Relaxed crystal structures

Cu3InO3 (P63/mmc), relaxed in r2SCAN:
{"group": "P6_3/mmc", "cell": {"a": 6.421, "c": 5.884}, "sites": [["Cu", "6h", 0.4619, 0.9238, 0.25], ["In", "2a", 0, 0, 0], ["O", "6h", 0.1434, 0.2868, 0.25]]}

Cu3InO3 (P2/c), relaxed in r2SCAN:
{"group": "P2/c", "cell": {"a": 9.169, "b": 3.412, "c": 5.817, "beta": 102.68}, "sites": [["In", "2e", 0, 0.2435, 0.25], ["O", "4g", 0.1152, 0.7453, 0.1219], ["O", "2f", 0.5, 0.3351, 0.25], ["Cu", "4g", 0.3113, 0.5712, 0.186], ["Cu", "2d", 0.5, 0, 0]]}

Cu3InO3 (I4132), relaxed in r2SCAN:
{"group": "I4_132", "cell": {"a": 9.493}, "sites": [["In", "8a", 0.125, 0.125, 0.125], ["O", "24g", 0.125, 0.1063, 0.3563], ["Cu", "24f", 0.25, 0.146, 0.5]]}

Cu3InO3 (P2/c), relaxed in r2SCAN:
{"group": "P2/c", "cell": {"a": 46.091, "b": 3.395, "c": 5.827, "beta": 94.95}, "sites": [["In", "2e", 0, 0.25, 0.25], ["In", "4g", 0.124, 0.2501, 1.0009], ["In", "4g", 0.248, 0.2472, 0.7519], ["O", "4g", 0.0223, 0.75, 0.0988], ["O", "4g", 0.1018, 0.7499, 0.1521], ["O", "4g", 0.1463, 0.7502, 0.8497], ["O", "4g", 0.2258, 0.753, 0.9031], ["O", "4g", 0.2706, 0.7423, 0.5992], ["O", "4g", 0.3455, 0.3316, 0.6439], ["O", "4g", 0.4228, 0.6721, 0.6973], ["O", "2f", 0.5, 0.6722, 0.25], ["Cu", "4g", 0.062, 0.7499, 0.1255], ["Cu", "4g", 0.186, 0.7529, 0.8764], ["Cu", "4g", 0.3088, 0.57, 0.621], ["Cu", "4g", 0.3462, 0.0008, 0.8947], ["Cu", "4g", 0.3842, 0.5012, 0.6708], ["Cu", "4g", 0.4228, 0.0001, 0.9473], ["Cu", "4g", 0.4614, 0.4999, 0.7236], ["Cu", "2d", 0.5, 0, 0]]}

Cu3InO3 (P-1), relaxed in r2SCAN:
{"group": "P-1", "cell": {"a": 3.295, "b": 6.1, "c": 8.782, "alpha": 92.64, "beta": 83.83, "gamma": 99.81}, "sites": [["In", "2i", 0.2239, 0.0492, 0.1614], ["O", "2i", 0.2282, 0.2946, 0.3437], ["O", "2i", 0.8093, 0.1981, 0.0333], ["O", "2i", 0.3569, 0.1235, 0.7337], ["Cu", "1c", 0, 0.5, 0], ["Cu", "1g", 0, 0.5, 0.5], ["Cu", "2i", 0.4885, 0.5667, 0.2652], ["Cu", "2i", 0.3278, 0.1696, 0.5243]]}

Cu3InO3 (P-1), relaxed in r2SCAN:
{"group": "P-1", "cell": {"a": 5.706, "b": 5.75, "c": 19.833, "alpha": 86.59, "beta": 95.12, "gamma": 119.89}, "sites": [["Cu", "1a", 0, 0, 0], ["Cu", "1b", 0, 0, 0.5], ["Cu", "2i", 0.3275, 0.6622, -0.0002], ["Cu", "2i", 0.032, 0.1899, 0.2851], ["Cu", "2i", 0.4807, 1.0801, 0.293], ["Cu", "2i", 0.7088, 0.565, 0.2915], ["Cu", "2i", 0.1488, 0.3412, 0.4124], ["Cu", "2i", 0.162, 0.8531, 0.4093], ["Cu", "2i", 0.6478, 0.8475, 0.4072], ["Cu", "2i", 0.6513, 0.3309, 0.4545], ["In", "2i", 0.0419, 0.6583, 0.1486], ["In", "2i", 0.7043, 0.9889, 0.1442], ["In", "2i", 0.375, 0.3232, 0.1454], ["O", "2i", 0.0278, 0.9915, 0.0925], ["O", "2i", 0.3554, 0.6589, 0.0924], ["O", "2i", 0.6949, 0.3301, 0.0929], ["O", "2i", 0.0558, 0.3181, 0.1983], ["O", "2i", 0.7222, 0.66, 0.2], ["O", "2i", 0.3896, 0.983, 0.2017], ["O", "2i", 0.6472, 0.3257, 0.3629], ["O", "2i", -0.0225, 0.0175, 0.3674], ["O", "2i", 0.3298, 0.6736, 0.4513]]}

Cu3InO3 (R-3c), relaxed in r2SCAN:
{"group": "R-3c", "cell": {"a": 10.372, "c": 5.874}, "sites": [["In", "6b", 0, 0, 0], ["O", "18e", 0.1568, 0, 0.25], ["Cu", "18e", 0.5705, 0, 0.25]]}

Cu3InO3 (P-1), relaxed in r2SCAN+rVV10:
{"group": "P-1", "cell": {"a": 3.268, "b": 6.093, "c": 8.746, "alpha": 92.83, "beta": 83.86, "gamma": 99.78}, "sites": [["In", "2i", 0.2237, 0.0496, 0.1616], ["O", "2i", 0.2268, 0.2954, 0.3437], ["O", "2i", 0.8091, 0.1987, 0.033], ["O", "2i", 0.3578, 0.1235, 0.7337], ["Cu", "1c", 0, 0.5, 0], ["Cu", "1g", 0, 0.5, 0.5], ["Cu", "2i", 0.4887, 0.5665, 0.2635], ["Cu", "2i", 0.3279, 0.1693, 0.5241]]}

Cu3InO3 (P2/c), relaxed in r2SCAN+rVV10:
{"group": "P2/c", "cell": {"a": 46.084, "b": 3.373, "c": 5.795, "beta": 94.93}, "sites": [["In", "2e", 0, 0.25, 0.25], ["In", "4g", 0.124, 0.2501, 0.0015], ["In", "4g", 0.248, 0.2475, 0.7528], ["O", "4g", 0.0223, 0.75, 0.0989], ["O", "4g", 0.1017, 0.75, 0.1526], ["O", "4g", 0.1464, 0.7502, 0.8504], ["O", "4g", 0.2257, 0.7525, 0.904], ["O", "4g", 0.2706, 0.744, 0.6003], ["O", "4g", 0.3455, 0.3354, 0.6446], ["O", "4g", 0.4228, 0.668, 0.6978], ["O", "2f", 0.5, 0.6681, 0.25], ["Cu", "4g", 0.062, 0.7499, 0.1257], ["Cu", "4g", 0.186, 0.7525, 0.8772], ["Cu", "4g", 0.3088, 0.5718, 0.6218], ["Cu", "4g", 0.3463, 0.0009, 0.8955], ["Cu", "4g", 0.3842, 0.5013, 0.6714], ["Cu", "4g", 0.4228, 0.0001, 0.9477], ["Cu", "4g", 0.4614, 0.5, 0.7239], ["Cu", "2d", 0.5, 0, 0]]}

Cu3InO3 (C2/c), relaxed in r2SCAN:
{"group": "C2/c", "cell": {"a": 54.895, "b": 3.398, "c": 5.826, "beta": 91.85}, "sites": [["Cu", "4a", 0, 0, 0], ["Cu", "8f", 0.0323, 0.5011, 0.7597], ["Cu", "8f", 0.0641, 0.0008, 0.0192], ["Cu", "8f", 0.0954, 0.4299, 0.2805], ["Cu", "8f", 0.1981, 0.2471, 0.6509], ["In", "4c", 0.25, 0.25, 0], ["In", "8f", 0.1463, 0.2472, 0.9684], ["O", "4e", 0, 0.3279, 0.25], ["O", "8f", 0.0647, 0.3314, 0.7691], ["O", "8f", 0.1274, 0.2577, 0.2945], ["O", "8f", 0.1648, 0.2469, 0.6404], ["O", "8f", 0.2314, 0.2497, 0.6607]]}

Cu3InO3 (Pnna), relaxed in r2SCAN+rVV10:
{"group": "Pnna", "cell": {"a": 5.563, "b": 16.045, "c": 7.774}, "sites": [["Cu", "8e", 0.0873, 0.1687, 0.2473], ["Cu", "8e", 0.1213, 0.7377, 0.4759], ["Cu", "8e", 0.1459, 0.5699, 0.528], ["In", "8e", 0.0507, 0.0803, 0.6226], ["O", "4c", 0.25, 0, 0.4372], ["O", "4c", 0.25, 0, 0.7959], ["O", "8e", 0.1039, 0.6414, 0.3436], ["O", "8e", 0.1386, 0.6571, 0.9251]]}
